Relaxed point defects in Mg17Sb4Te11 (Imm2)

Each is one defect in a periodic cell, named by the atoms that it adds and removes. Nearby atoms may have rearranged, and its site needn't be the most stable one. Unless it was free, the lattice is the bulk crystal's, which may come from another functional.

One Te vacancy (Mg34Sb8Te21, charge +2), relaxed in r2SCAN+rVV10:
63
Lattice="0 0 -13.1299 13.7379 0 0 6.8689 -11.4615 -3.2825" pbc="T T T"
Mg 9.387 -11.362 -16.311
Mg 18.08 -11.355 -16.302
Te 13.738 -9.087 -14.803
Sb 9.147 -9.031 -14.795
Sb 18.33 -9.023 -14.788
Mg 6.855 -5.565 -13.873
Mg 6.871 -9.201 -13.19
Mg 11.419 -9.151 -13.223
Mg 16.056 -9.159 -13.22
Mg 11.335 -4.642 -13.117
Mg 16.129 -4.645 -13.122
Mg 13.732 -2.223 -13.051
Te 11.516 -11.393 -11.563
Te 15.957 -11.396 -11.553
Te 11.503 -6.909 -11.564
Te 15.968 -6.912 -11.566
Sb 2.347 -2.301 -11.612
Sb 11.382 -2.298 -11.607
Te 6.86 -6.897 -11.441
Mg 13.735 -2.381 -10.018
Mg 4.417 -6.875 -9.885
Mg 9.308 -6.868 -9.891
Mg 13.736 -6.938 -9.922
Mg 6.862 -9.235 -9.761
Mg 9.412 -11.438 -9.72
Mg 18.056 -11.434 -9.707
Mg 3.888 -2.283 -9.388
Mg 9.856 -2.285 -9.372
Te 13.731 -9.177 -8.277
Sb 9.148 -9.098 -8.252
Sb 18.325 -9.098 -8.233
Te 4.599 -4.639 -8.236
Te 9.14 -4.641 -8.226
Te 13.735 -4.595 -8.227
Te 13.736 -0.049 -8.213
Mg 11.427 -9.19 -6.704
Mg 16.036 -9.204 -6.701
Mg 6.873 -9.043 -6.655
Mg 6.866 -4.521 -6.63
Mg 6.864 -0.011 -6.586
Mg 11.363 -4.686 -6.528
Mg 16.111 -4.68 -6.537
Mg 13.732 -2.316 -6.487
Te 11.548 -6.968 -5
Te 15.932 -6.97 -5.013
Sb 2.309 -2.351 -4.996
Sb 11.419 -2.354 -4.993
Te 6.866 -2.295 -4.993
Te 6.866 -11.416 -4.909
Te 6.874 -6.818 -4.889
Mg 13.726 -10.816 -3.791
Mg 4.391 -6.819 -3.369
Mg 9.348 -6.814 -3.358
Mg 4.585 -2.292 -3.403
Mg 9.142 -2.291 -3.396
Mg 13.734 -2.293 -3.407
Mg 13.746 -6.814 -3.316
Mg 6.867 -9.119 -3.198
Te 4.546 -4.554 -1.756
Te 4.555 -0.006 -1.79
Te 9.166 -0.01 -1.771
Te 9.17 -4.55 -1.742
Te 13.731 -4.517 -1.617

One Te vacancy (Mg34Sb8Te21, charge +1, atomic moments summing to 0.2 μB), loosely relaxed in r2SCAN+rVV10:
63
Lattice="0 0 -13.1299 13.7379 0 0 6.8689 -11.4615 -3.2825" pbc="T T T"
Mg 9.394 -11.364 -16.296
Mg 18.067 -11.37 -16.312
Sb 9.183 -9.067 -14.777
Te 13.738 -9.079 -14.815
Sb 18.263 -9.07 -14.804
Mg 6.862 -6.085 -14.235
Mg 6.841 -9.155 -13.206
Mg 11.433 -9.159 -13.215
Mg 16.039 -9.158 -13.207
Mg 16.151 -4.647 -13.159
Mg 11.317 -4.645 -13.146
Mg 13.734 -2.221 -13.057
Te 11.5 -6.904 -11.562
Te 15.972 -6.9 -11.56
Sb 2.341 -2.316 -11.617
Sb 11.389 -2.309 -11.611
Te 11.524 -11.392 -11.542
Te 15.962 -11.4 -11.541
Te 6.867 -6.882 -11.44
Mg 13.735 -2.369 -10.019
Mg 4.448 -6.868 -9.898
Mg 9.288 -6.874 -9.895
Mg 13.734 -6.929 -9.929
Mg 6.871 -9.17 -9.777
Mg 9.403 -11.43 -9.711
Mg 18.082 -11.427 -9.713
Mg 3.861 -2.262 -9.385
Mg 9.854 -2.283 -9.388
Te 13.733 -9.161 -8.268
Sb 9.153 -9.1 -8.235
Sb 18.324 -9.094 -8.237
Te 4.587 -4.62 -8.247
Te 9.147 -4.634 -8.23
Te 13.73 -4.592 -8.226
Te 13.752 -0.038 -8.21
Mg 11.427 -9.188 -6.683
Mg 16.044 -9.193 -6.694
Mg 6.859 -4.511 -6.65
Mg 6.868 -9.022 -6.648
Mg 6.872 -0.009 -6.563
Mg 11.363 -4.679 -6.522
Mg 16.108 -4.674 -6.538
Mg 13.74 -2.308 -6.488
Te 11.513 -6.958 -4.981
Te 15.955 -6.957 -5.004
Sb 2.312 -2.347 -4.991
Te 6.864 -2.296 -4.991
Sb 11.427 -2.343 -4.989
Te 6.869 -11.376 -4.869
Te 6.871 -6.785 -4.923
Mg 13.736 -10.86 -3.766
Mg 4.584 -2.32 -3.38
Mg 9.147 -2.334 -3.387
Mg 13.739 -2.253 -3.393
Mg 4.403 -6.777 -3.307
Mg 9.326 -6.774 -3.28
Mg 13.741 -6.811 -3.337
Mg 6.863 -8.985 -3.125
Te 4.564 -0.009 -1.784
Te 9.161 -0.016 -1.797
Te 4.603 -4.52 -1.7
Te 9.121 -4.51 -1.676
Te 13.731 -4.512 -1.631

One Sb vacancy (Mg34Sb7Te22, charge +3), relaxed in r2SCAN+rVV10:
63
Lattice="0 0 -13.1299 13.7379 0 0 6.8689 -11.4615 -3.2825" pbc="T T T"
Sb 18.071 -9.097 -14.988
Te 13.707 -9.166 -14.885
Mg 6.818 -4.553 -13.21
Mg 15.915 -9.174 -13.147
Mg 11.365 -4.659 -13.147
Mg 16.159 -4.556 -13.034
Mg 13.666 -2.305 -12.98
Mg 11.079 -0.123 -13.027
Mg 6.024 -9.178 -12.897
Mg 12.027 -9.238 -12.747
Te 16.021 -11.46 -11.589
Te 16.045 -6.896 -11.556
Te 6.935 -11.435 -11.494
Te 6.872 -6.926 -11.531
Te 11.51 -6.885 -11.51
Sb 11.373 -2.399 -11.507
Te 6.894 -2.333 -11.547
Sb 2.266 -2.204 -11.481
Mg 4.612 -2.311 -9.963
Mg 9.281 -6.871 -9.85
Mg 13.809 -6.866 -9.9
Mg 9.128 -2.309 -9.862
Mg 13.658 -2.316 -9.927
Mg 4.483 -6.866 -9.814
Mg 9.456 -11.449 -9.699
Mg 6.916 -9.188 -9.715
Te 13.801 -9.157 -8.331
Te 4.565 -4.555 -8.308
Te 9.151 -4.607 -8.273
Sb 9.215 -9.11 -8.231
Sb 18.336 -9.15 -8.23
Te 13.798 -4.545 -8.208
Te 4.684 -0.12 -8.227
Mg 6.838 -4.496 -6.781
Mg 6.915 -9.114 -6.701
Mg 11.527 -9.139 -6.743
Mg 16.04 -9.133 -6.658
Mg 11.414 -4.66 -6.646
Mg 6.959 -0.063 -6.57
Mg 16.163 -4.563 -6.538
Mg 13.745 -2.269 -6.452
Mg 11.189 -0.033 -6.413
Te 11.701 -11.41 -5.14
Te 15.974 -11.423 -5.062
Te 11.535 -6.943 -5.004
Te 15.966 -6.868 -5.015
Te 6.965 -2.386 -4.995
Sb 11.415 -2.419 -4.972
Te 6.924 -11.444 -4.9
Te 6.802 -6.872 -4.902
Sb 2.294 -2.306 -4.909
Mg 9.252 -6.079 -3.874
Mg 4.665 -2.259 -3.453
Mg 6.51 -9.169 -3.383
Mg 13.703 -2.452 -3.39
Mg 13.765 -6.847 -3.337
Mg 4.35 -6.651 -3.273
Mg 9.192 -2.258 -3.297
Te 9.122 -4.572 -1.653
Te 4.57 -4.44 -1.675
Te 13.771 -4.598 -1.562
Mg 2.631 -0.585 -0.495
Mg 6.941 -0.063 -0.034

One Sb vacancy (Mg34Sb7Te22, charge -3), relaxed in r2SCAN+rVV10:
63
Lattice="0 0 -13.1299 13.7379 0 0 6.8689 -11.4615 -3.2825" pbc="T T T"
Mg 17.96 -11.354 -16.293
Mg 9.848 -10.706 -15.97
Te 13.781 -9.164 -14.762
Sb 18.605 -9.167 -14.676
Mg 11.032 -9.208 -13.5
Mg 7.673 -8.698 -13.524
Mg 16.181 -9.115 -13.333
Mg 6.919 -4.57 -13.246
Mg 11.321 -4.637 -13.117
Mg 16.163 -4.376 -13.098
Mg 13.72 -2.028 -13.139
Te 11.496 -11.407 -11.6
Te 15.94 -11.4 -11.623
Te 11.482 -6.96 -11.588
Te 16.001 -6.779 -11.633
Te 6.839 -2.296 -11.578
Sb 11.412 -2.322 -11.566
Sb 2.279 -1.962 -11.609
Te 6.827 -6.756 -11.378
Mg 13.742 -6.922 -10.001
Mg 13.739 -2.329 -9.994
Mg 13.717 -11.459 -9.914
Mg 4.4 -6.784 -9.852
Mg 9.285 -6.829 -9.876
Mg 4.521 -2.209 -9.944
Mg 9.146 -2.249 -9.932
Mg 6.839 -9.157 -9.849
Sb 9.141 -9.131 -8.278
Te 13.728 -9.141 -8.275
Sb 18.247 -9.108 -8.321
Te 4.521 -4.492 -8.275
Te 9.113 -4.545 -8.278
Te 13.696 -4.614 -8.2
Te 0.008 -0.007 -8.225
Mg 6.816 -9.025 -6.684
Mg 6.817 -4.65 -6.651
Mg 16.02 -9.254 -6.624
Mg 11.418 -9.18 -6.61
Mg 11.272 -4.727 -6.497
Mg 16.088 -4.665 -6.523
Mg 13.698 -2.268 -6.508
Mg 2.504 -0.023 -6.521
Mg 11.193 -0.009 -6.548
Sb 2.261 -2.357 -4.959
Sb 11.352 -2.368 -5.023
Te 6.889 -2.347 -5.028
Te 16.029 -6.974 -4.944
Te 6.892 -6.858 -4.911
Te 11.381 -6.995 -4.831
Mg 13.653 -2.367 -3.412
Mg 4.592 -2.343 -3.401
Mg 13.631 -11.396 -3.337
Mg 7.11 -9.395 -3.281
Mg 4.582 -6.985 -3.252
Mg 13.736 -6.972 -3.329
Mg 9.146 -2.482 -3.292
Mg 9.451 -7.798 -2.658
Te 13.255 -0.019 -1.885
Te 9.158 -4.888 -1.753
Te 4.599 -0.058 -1.819
Te 4.612 -4.589 -1.712
Te 8.992 -0.098 -1.736
Te 13.753 -4.548 -1.597

One Sb vacancy (Mg34Sb7Te22, charge -1), relaxed in r2SCAN+rVV10:
63
Lattice="0 0 -13.1299 13.7379 0 0 6.8689 -11.4615 -3.2825" pbc="T T T"
Mg 18.035 -11.392 -16.299
Mg 9.428 -10.687 -15.96
Te 13.606 -9.172 -14.707
Sb 18.666 -9.174 -14.625
Mg 7.835 -9.172 -13.53
Mg 16.107 -9.113 -13.284
Mg 6.924 -4.578 -13.222
Mg 10.974 -9.29 -13.138
Mg 11.34 -4.671 -13.132
Mg 16.168 -4.349 -13.081
Mg 13.713 -2.096 -13.115
Te 16.02 -6.771 -11.654
Te 15.975 -11.409 -11.639
Te 6.996 -6.956 -11.597
Sb 11.407 -2.355 -11.576
Te 6.851 -2.318 -11.573
Sb 2.263 -1.929 -11.573
Te 11.5 -6.948 -11.54
Mg 13.787 -6.945 -9.974
Mg 4.525 -6.842 -9.997
Mg 13.72 -2.382 -9.979
Mg 13.809 -11.46 -9.855
Mg 6.887 -9.213 -9.861
Mg 9.284 -6.83 -9.856
Mg 9.149 -2.261 -9.938
Mg 4.536 -2.246 -9.943
Sb 18.273 -9.102 -8.37
Te 4.536 -4.569 -8.358
Sb 9.179 -9.148 -8.282
Te 9.079 -4.537 -8.273
Te 13.782 -9.147 -8.243
Te 13.729 -4.637 -8.182
Te 0.059 -0.057 -8.222
Te 4.71 -0.064 -8.218
Mg 6.832 -9.054 -6.765
Mg 6.772 -4.459 -6.685
Mg 11.454 -9.181 -6.646
Mg 16.082 -9.247 -6.613
Mg 11.279 -4.661 -6.558
Mg 11.228 -0.012 -6.565
Mg 16.149 -4.715 -6.52
Mg 13.743 -2.305 -6.484
Mg 2.548 -0.075 -6.479
Te 6.74 -6.788 -5.019
Sb 11.377 -2.351 -5.017
Te 11.348 -11.348 -4.876
Te 16.021 -7.004 -4.884
Te 11.444 -6.95 -4.925
Sb 2.307 -2.409 -4.942
Te 6.835 -2.282 -4.903
Mg 6.871 -9.224 -3.439
Mg 9.111 -7.271 -3.392
Mg 13.682 -2.395 -3.419
Mg 13.662 -11.409 -3.297
Mg 13.719 -6.969 -3.279
Mg 9.16 -2.437 -3.295
Mg 4.518 -2.199 -3.246
Mg 4.511 -6.915 -3.15
Te 9.149 -4.871 -1.77
Te 13.415 -0.011 -1.849
Te 4.619 -4.527 -1.668
Te 9.028 -0.076 -1.703
Te 13.763 -4.557 -1.59

One Sb vacancy (Mg34Sb7Te22, charge -2, atomic moments summing to 0.2 μB), relaxed in r2SCAN+rVV10:
63
Lattice="0 0 -13.1299 13.7379 0 0 6.8689 -11.4615 -3.2825" pbc="T T T"
Mg 17.945 -11.378 -16.295
Mg 9.675 -10.487 -15.731
Te 13.666 -9.155 -14.745
Sb 18.601 -9.182 -14.648
Mg 7.744 -9.218 -13.497
Mg 11 -9.25 -13.269
Mg 16.114 -9.075 -13.327
Mg 6.92 -4.593 -13.227
Mg 11.349 -4.652 -13.127
Mg 16.182 -4.302 -13.074
Mg 13.733 -1.997 -13.134
Te 15.967 -11.381 -11.639
Te 11.477 -6.954 -11.562
Te 6.927 -6.939 -11.56
Te 16.007 -6.738 -11.648
Te 6.849 -2.31 -11.585
Sb 11.423 -2.337 -11.577
Sb 2.289 -1.857 -11.598
Mg 13.766 -6.941 -9.991
Mg 4.485 -6.823 -9.96
Mg 13.757 -2.335 -9.998
Mg 9.258 -6.835 -9.876
Mg 4.535 -2.222 -9.941
Mg 9.154 -2.23 -9.947
Mg 6.869 -9.203 -9.84
Te 13.773 -9.155 -8.27
Sb 9.168 -9.14 -8.275
Sb 18.265 -9.091 -8.341
Te 4.552 -4.545 -8.335
Te 9.077 -4.531 -8.302
Te 13.736 -4.613 -8.219
Te 13.742 -0.068 -8.18
Te 4.687 -0.02 -8.236
Mg 6.835 -9.044 -6.718
Mg 6.799 -4.554 -6.654
Mg 16.058 -9.267 -6.614
Mg 11.461 -9.198 -6.638
Mg 11.282 -4.665 -6.593
Mg 6.921 -0.02 -6.595
Mg 16.139 -4.698 -6.537
Mg 13.718 -2.317 -6.473
Mg 2.53 -0.062 -6.482
Mg 11.196 -0.014 -6.529
Te 11.494 -6.928 -4.967
Sb 11.351 -2.376 -5.013
Te 11.311 -11.396 -4.931
Te 16.05 -6.994 -4.92
Te 6.844 -6.832 -4.944
Sb 2.289 -2.402 -4.94
Te 6.851 -2.325 -4.939
Mg 13.666 -2.384 -3.409
Mg 13.6 -11.402 -3.332
Mg 6.97 -9.379 -3.342
Mg 9.268 -7.47 -3.27
Mg 13.754 -6.95 -3.304
Mg 9.145 -2.504 -3.283
Mg 4.545 -2.229 -3.278
Mg 4.548 -6.957 -3.184
Te 13.241 -0.005 -1.901
Te 9.161 -4.928 -1.753
Te 4.619 -4.551 -1.685
Te 8.968 -0.112 -1.727
Te 13.774 -4.538 -1.578

One Sb vacancy (Mg34Sb7Te22, charge -4, atomic moments summing to 0.2 μB), relaxed in r2SCAN+rVV10:
63
Lattice="0 0 -13.1299 13.7379 0 0 6.8689 -11.4615 -3.2825" pbc="T T T"
Mg 17.964 -11.31 -16.284
Mg 9.761 -10.731 -15.71
Te 13.754 -9.142 -14.757
Sb 18.65 -9.15 -14.664
Mg 7.881 -8.913 -13.566
Mg 10.976 -9.164 -13.485
Mg 16.193 -9.153 -13.39
Mg 6.9 -4.564 -13.255
Mg 11.305 -4.599 -13.131
Mg 16.139 -4.503 -13.103
Mg 13.774 -1.989 -13.13
Te 11.516 -11.405 -11.58
Te 15.95 -11.416 -11.629
Te 11.474 -6.915 -11.581
Te 15.995 -6.876 -11.619
Te 6.846 -2.282 -11.588
Sb 11.441 -2.289 -11.577
Sb 2.313 -2.144 -11.605
Te 6.82 -6.778 -11.432
Mg 13.73 -6.938 -9.992
Mg 13.769 -2.367 -9.998
Mg 9.164 -2.245 -9.958
Mg 6.849 -9.165 -9.911
Mg 4.433 -6.779 -9.877
Mg 9.25 -6.823 -9.905
Mg 4.542 -2.19 -9.937
Te 13.724 -9.159 -8.268
Sb 9.136 -9.133 -8.31
Sb 18.262 -9.114 -8.343
Te 4.53 -4.491 -8.279
Te 9.096 -4.537 -8.299
Te 13.706 -4.626 -8.194
Te 13.722 -0.069 -8.207
Mg 6.823 -9.027 -6.704
Mg 11.4 -9.209 -6.616
Mg 16.034 -9.211 -6.639
Mg 6.813 -4.638 -6.64
Mg 6.859 -0.017 -6.631
Mg 11.267 -4.716 -6.535
Mg 16.104 -4.647 -6.519
Mg 13.676 -2.289 -6.483
Mg 2.496 -0.035 -6.543
Mg 11.203 -0.038 -6.547
Sb 11.324 -2.387 -5.009
Te 6.871 -2.337 -5.003
Te 11.41 -6.974 -4.909
Te 16.043 -6.952 -4.942
Te 6.9 -6.857 -4.938
Sb 2.252 -2.349 -4.949
Mg 13.633 -2.361 -3.402
Mg 4.572 -2.302 -3.363
Mg 13.554 -11.364 -3.331
Mg 4.608 -6.993 -3.253
Mg 13.722 -6.967 -3.344
Mg 9.125 -2.382 -3.26
Mg 7.174 -9.395 -3.245
Mg 9.504 -7.694 -2.673
Te 13.247 -0.008 -1.89
Te 9.139 -4.749 -1.756
Te 4.483 -0.041 -1.758
Te 4.596 -4.592 -1.726
Te 8.959 -0.014 -1.707
Te 13.733 -4.555 -1.61

One interstitial Te atom (Mg34Sb8Te23, charge -2), relaxed in r2SCAN+rVV10:
65
Lattice="0 0 -13.1299 13.7379 0 0 6.8689 -11.4615 -3.2825" pbc="T T T"
Te 13.622 -9.254 -14.864
Sb 18.094 -9.199 -14.887
Sb 8.914 -9.386 -14.72
Mg 11.304 -9.435 -13.289
Mg 16.106 -4.615 -13.255
Mg 15.882 -9.24 -13.209
Mg 6.577 -8.999 -13.196
Mg 13.711 -2.344 -13.152
Mg 6.752 -4.452 -13.139
Mg 11.076 -0.134 -13.069
Mg 11.337 -4.66 -13.011
Sb 2.484 -2.103 -12.066
Te 11.382 -7.121 -11.735
Te 15.966 -6.902 -11.653
Te 6.797 -6.783 -11.544
Te 6.606 -2.288 -11.454
Te 6.861 -11.236 -11.357
Sb 11.554 -2.342 -11.433
Mg 14.071 -1.58 -10.242
Mg 13.684 -7.319 -10.124
Mg 9.067 -2.34 -10.115
Mg 4.441 -6.898 -9.955
Mg 18.08 -11.445 -9.832
Mg 7.09 -8.855 -9.737
Mg 3.814 -2.57 -9.64
Mg 10.251 -6.864 -9.188
Te 14.907 -3.712 -8.789
Te 13.922 -9.678 -8.561
Te 9.129 -0.119 -8.423
Sb 18.36 -9.142 -8.314
Te 9.016 -4.532 -8.339
Te 4.519 -0.201 -8.306
Te 4.768 -4.787 -8.186
Sb 9.241 -9.208 -8.072
Te 12.681 -6.306 -7.805
Mg 16.03 -9.254 -6.772
Mg 11.77 -8.812 -6.817
Mg 6.88 -0.459 -6.817
Mg 6.858 -9.112 -6.656
Mg 13.809 -2.387 -6.667
Mg 6.947 -4.772 -6.584
Mg 16.278 -4.62 -6.534
Mg 2.524 -0.008 -6.381
Mg 10.971 -4.757 -6.343
Te 11.654 -11.256 -5.258
Te 15.795 -6.975 -5.062
Sb 11.46 -2.352 -5.079
Te 6.876 -2.544 -4.955
Sb 2.293 -2.374 -4.893
Te 6.764 -6.978 -4.777
Te 11.049 -6.987 -4.588
Mg 9.404 -11.251 -3.677
Mg 13.694 -2.46 -3.451
Mg 13.52 -6.996 -3.396
Mg 9.204 -2.355 -3.402
Mg 4.264 -6.909 -3.339
Mg 4.574 -2.234 -3.332
Mg 6.693 -9.342 -3.182
Mg 8.986 -6.917 -2.832
Te 4.592 -4.604 -1.793
Te 9.046 -0.065 -1.798
Te 13.581 -0.044 -1.756
Te 13.648 -4.677 -1.659
Te 9.084 -4.471 -1.539
Mg 6.793 -0.115 -0.075

One interstitial Te atom (Mg34Sb8Te23, charge -1, atomic moments summing to 0.5 μB), relaxed in r2SCAN+rVV10:
65
Lattice="0 0 -13.1299 13.7379 0 0 6.8689 -11.4615 -3.2825" pbc="T T T"
Te 13.657 -9.23 -14.882
Sb 18.112 -9.195 -14.901
Sb 8.931 -9.348 -14.703
Mg 11.338 -9.372 -13.312
Mg 15.911 -9.257 -13.22
Mg 6.589 -8.998 -13.199
Mg 16.095 -4.645 -13.162
Mg 6.79 -4.512 -13.211
Mg 11.331 -4.67 -13.072
Mg 13.725 -2.356 -13.124
Mg 11.08 -0.094 -13.129
Sb 2.391 -2.205 -11.789
Te 11.376 -7.088 -11.728
Te 15.927 -6.959 -11.619
Te 6.825 -2.277 -11.566
Te 6.789 -6.779 -11.543
Sb 11.477 -2.331 -11.53
Te 6.877 -11.245 -11.353
Mg 13.853 -1.669 -10.157
Mg 13.641 -7.403 -10.116
Mg 4.426 -6.881 -9.968
Mg 4.497 -2.382 -9.96
Mg 9.155 -2.336 -9.99
Mg 18.107 -11.406 -9.776
Mg 7.079 -8.837 -9.731
Mg 10.219 -6.848 -9.209
Te 14.477 -3.957 -8.764
Te 13.87 -9.67 -8.451
Te 9.153 -0.09 -8.358
Sb 18.389 -9.09 -8.278
Te 4.649 -4.651 -8.322
Te 8.964 -4.556 -8.296
Te 4.601 -0.132 -8.333
Sb 9.263 -9.219 -8.114
Te 12.674 -6.279 -7.778
Mg 16.051 -9.203 -6.763
Mg 6.899 -0.425 -6.76
Mg 11.689 -8.953 -6.709
Mg 6.904 -9.141 -6.643
Mg 6.799 -4.769 -6.64
Mg 16.202 -4.58 -6.614
Mg 13.748 -2.351 -6.642
Mg 2.556 -0.013 -6.446
Mg 10.915 -4.742 -6.295
Te 11.566 -11.364 -5.17
Te 15.838 -6.92 -5.086
Sb 11.437 -2.34 -5.052
Te 6.83 -2.563 -4.975
Sb 2.274 -2.358 -4.959
Te 6.775 -6.97 -4.809
Te 11.122 -7.019 -4.611
Mg 9.394 -11.369 -3.477
Mg 13.699 -2.451 -3.452
Mg 13.594 -6.968 -3.399
Mg 4.538 -2.278 -3.354
Mg 9.159 -2.344 -3.428
Mg 4.288 -6.891 -3.333
Mg 6.72 -9.331 -3.183
Mg 9.006 -6.933 -2.911
Te 9.05 -0.035 -1.854
Te 13.685 -4.659 -1.652
Te 4.547 -4.594 -1.748
Te 13.638 -0.068 -1.717
Te 9.104 -4.498 -1.617
Mg 6.839 -0.039 -0.131

One interstitial Sb atom (Mg34Sb9Te22, charge +1), relaxed in r2SCAN+rVV10:
65
Lattice="0 0 -13.1299 13.7379 0 0 6.8689 -11.4615 -3.2825" pbc="T T T"
Sb 18.35 -9.158 -14.761
Te 13.751 -9.143 -14.776
Sb 9.208 -9.123 -14.605
Mg 16.056 -9.15 -13.17
Mg 11.566 -9.178 -13.065
Mg 6.819 -9.149 -13.119
Mg 6.968 -4.568 -13.134
Mg 16.249 -4.478 -13.146
Mg 6.341 -0.008 -13.05
Mg 11.389 -4.632 -13.003
Mg 13.829 -2.042 -12.97
Mg 10.935 -0.006 -12.91
Sb 3.213 -0.003 -12.781
Te 15.995 -11.441 -11.583
Te 16.102 -6.782 -11.623
Te 6.883 -2.335 -11.484
Sb 11.478 -2.319 -11.48
Te 6.925 -11.46 -11.357
Te 6.925 -6.913 -11.372
Te 11.535 -6.918 -11.423
Sb 2.343 -2.342 -11.31
Mg 13.895 -6.773 -9.968
Mg 9.189 -2.274 -9.882
Mg 13.827 -11.453 -9.822
Mg 9.326 -6.934 -9.759
Mg 4.455 -6.777 -9.799
Mg 4.696 -2.302 -9.76
Mg 13.681 -2.307 -9.83
Mg 18.035 -11.449 -9.719
Mg 6.821 -9.183 -9.643
Te 13.971 -9.019 -8.381
Te 9.218 -4.616 -8.301
Sb 18.2 -9.082 -8.242
Te 4.687 -0.001 -8.171
Te 4.637 -4.565 -8.114
Te 13.817 -4.544 -8.08
Sb 9.116 -9.207 -8.031
Mg 11.674 -8.942 -6.871
Mg 7.002 -4.704 -6.655
Mg 6.67 -8.981 -6.585
Mg 16.026 -9.234 -6.46
Mg 11.341 -4.652 -6.518
Mg 16.181 -4.606 -6.403
Mg 13.707 -2.268 -6.358
Mg 2.566 -0.013 -6.408
Te 12.011 -11.45 -5.793
Te 7.108 -2.426 -5.108
Sb 11.34 -2.354 -4.965
Te 11.574 -6.933 -4.936
Te 16.074 -6.9 -4.869
Te 6.939 -6.9 -4.759
Sb 2.251 -2.277 -4.732
Mg 4.823 -2.496 -3.6
Mg 13.811 -6.88 -3.255
Mg 13.534 -2.489 -3.3
Mg 4.538 -6.852 -3.156
Mg 9.372 -6.919 -3.234
Mg 9.163 -2.28 -3.181
Mg 6.96 -9.412 -3.131
Mg 2.368 -0.014 -2.641
Te 13.264 0.001 -1.793
Te 4.73 -4.504 -1.669
Te 9.224 -4.638 -1.628
Te 8.862 -0.03 -1.559
Te 13.787 -4.569 -1.478

One interstitial Sb atom (Mg34Sb9Te22, charge +3), relaxed in r2SCAN+rVV10:
65
Lattice="0 0 -13.1299 13.7379 0 0 6.8689 -11.4615 -3.2825" pbc="T T T"
Mg 13.86 -11.455 -16.33
Mg 17.902 -11.392 -16.203
Sb 10.677 -11.288 -15.281
Te 13.719 -9.078 -14.785
Sb 18.317 -9.059 -14.768
Sb 9.209 -8.964 -14.739
Mg 16.027 -9.061 -13.164
Mg 16.149 -4.664 -13.234
Mg 6.867 -4.573 -13.206
Mg 6.814 -9.134 -13.147
Mg 11.535 -8.988 -12.993
Mg 11.232 -4.585 -13.02
Mg 13.465 -2.175 -13.028
Sb 2.255 -2.209 -11.737
Te 15.929 -11.36 -11.627
Te 6.872 -6.857 -11.467
Te 16.003 -6.775 -11.513
Te 6.82 -2.351 -11.533
Te 6.917 -11.434 -11.418
Te 11.522 -6.783 -11.384
Sb 11.305 -2.281 -11.438
Mg 13.707 -11.373 -9.986
Mg 4.57 -2.384 -9.867
Mg 13.634 -2.212 -9.916
Mg 17.991 -11.37 -9.781
Mg 4.461 -6.778 -9.798
Mg 9.242 -6.829 -9.81
Mg 13.805 -6.821 -9.808
Mg 9.039 -2.248 -9.815
Mg 9.405 -11.415 -9.655
Mg 6.831 -9.125 -9.712
Te 13.718 -9.139 -8.272
Te 9.103 -4.552 -8.273
Te 4.523 0 -8.343
Sb 9.128 -9.092 -8.188
Sb 18.252 -9.073 -8.237
Te 13.871 -4.426 -8.155
Te 4.555 -4.529 -8.14
Mg 6.8 -9.022 -6.66
Mg 11.433 -8.996 -6.697
Mg 11.356 -4.578 -6.674
Mg 15.989 -9.131 -6.626
Mg 6.895 -4.552 -6.63
Mg 13.704 -2.196 -6.376
Mg 16.159 -4.547 -6.344
Sb 11.283 -2.304 -5.087
Te 7.008 -2.225 -5.086
Te 20.432 -11.458 -4.978
Te 11.558 -11.368 -5.026
Te 15.937 -11.422 -5.011
Te 11.566 -6.807 -5.02
Te 6.888 -6.858 -4.851
Te 16.013 -6.894 -4.922
Sb 2.235 -2.231 -4.665
Mg 4.81 -2.336 -3.541
Mg 9.346 -6.753 -3.416
Mg 13.387 -2.423 -3.363
Mg 13.759 -6.861 -3.334
Mg 4.488 -6.801 -3.258
Mg 9.169 -2.274 -3.276
Mg 6.864 -9.23 -3.182
Te 9.121 -4.588 -1.691
Te 4.618 -4.448 -1.74
Mg 2.327 -1.385 -1.729
Te 13.669 -4.545 -1.53

One interstitial Sb atom (Mg34Sb9Te22, charge -1), loosely relaxed in r2SCAN+rVV10:
65
Lattice="0 0 -13.1299 13.7379 0 0 6.8689 -11.4615 -3.2825" pbc="T T T"
Te 13.818 -9.259 -14.883
Sb 9.159 -9.165 -14.863
Sb 18.286 -9.043 -14.816
Mg 11.377 -5.217 -13.516
Mg 11.479 -9.625 -13.398
Mg 6.883 -9.138 -13.228
Mg 16.172 -4.653 -13.152
Mg 6.952 -4.567 -13.225
Mg 16.028 -9.256 -13.136
Mg 2.448 -0.057 -13.092
Mg 13.434 -2.505 -12.814
Te 11.37 -7.427 -11.773
Te 15.928 -6.909 -11.562
Sb 2.293 -2.378 -11.586
Te 6.866 -6.857 -11.482
Te 6.984 -2.357 -11.54
Te 7.046 -11.401 -11.375
Sb 11.635 -4.019 -11.114
Sb 11.659 -1.095 -11.063
Mg 13.483 -6.46 -10.185
Mg 4.597 -2.444 -9.988
Mg 9.366 -2.372 -9.953
Mg 13.722 -11.345 -9.867
Mg 4.414 -6.888 -9.864
Mg 9.361 -6.738 -9.922
Mg 18.13 -11.451 -9.811
Mg 13.859 -2.459 -9.836
Mg 9.497 -11.368 -9.702
Mg 6.949 -9.113 -9.725
Te 13.692 -8.919 -8.427
Sb 18.346 -9.152 -8.253
Te 4.62 -4.635 -8.252
Te 4.665 -0.23 -8.3
Sb 9.253 -9.008 -8.232
Te 9.066 -0.052 -8.227
Te 9.12 -4.571 -8.149
Te 13.924 -4.606 -7.938
Mg 15.963 -9.088 -6.813
Mg 6.928 -9.162 -6.675
Mg 11.537 -9.142 -6.657
Mg 6.852 -4.533 -6.608
Mg 11.391 -4.606 -6.523
Mg 16.283 -4.57 -6.388
Mg 13.831 -2.236 -6.418
Te 15.867 -11.417 -5.209
Te 11.506 -11.404 -4.989
Te 16.087 -6.951 -4.979
Te 11.532 -6.91 -4.959
Te 6.847 -2.251 -4.998
Sb 11.494 -2.305 -4.963
Te 6.869 -6.913 -4.927
Sb 2.384 -2.242 -4.882
Mg 18.022 -11.229 -3.545
Mg 9.175 -2.275 -3.467
Mg 13.814 -6.993 -3.394
Mg 9.267 -6.898 -3.353
Mg 13.782 -2.375 -3.361
Mg 4.522 -6.775 -3.265
Mg 4.637 -2.219 -3.288
Mg 6.852 -9.229 -3.2
Te 9.125 -4.565 -1.844
Te 13.829 -4.662 -1.729
Te 4.67 -4.51 -1.691
Te 13.721 -0.036 -1.668
Mg 6.906 -0.086 -0.078
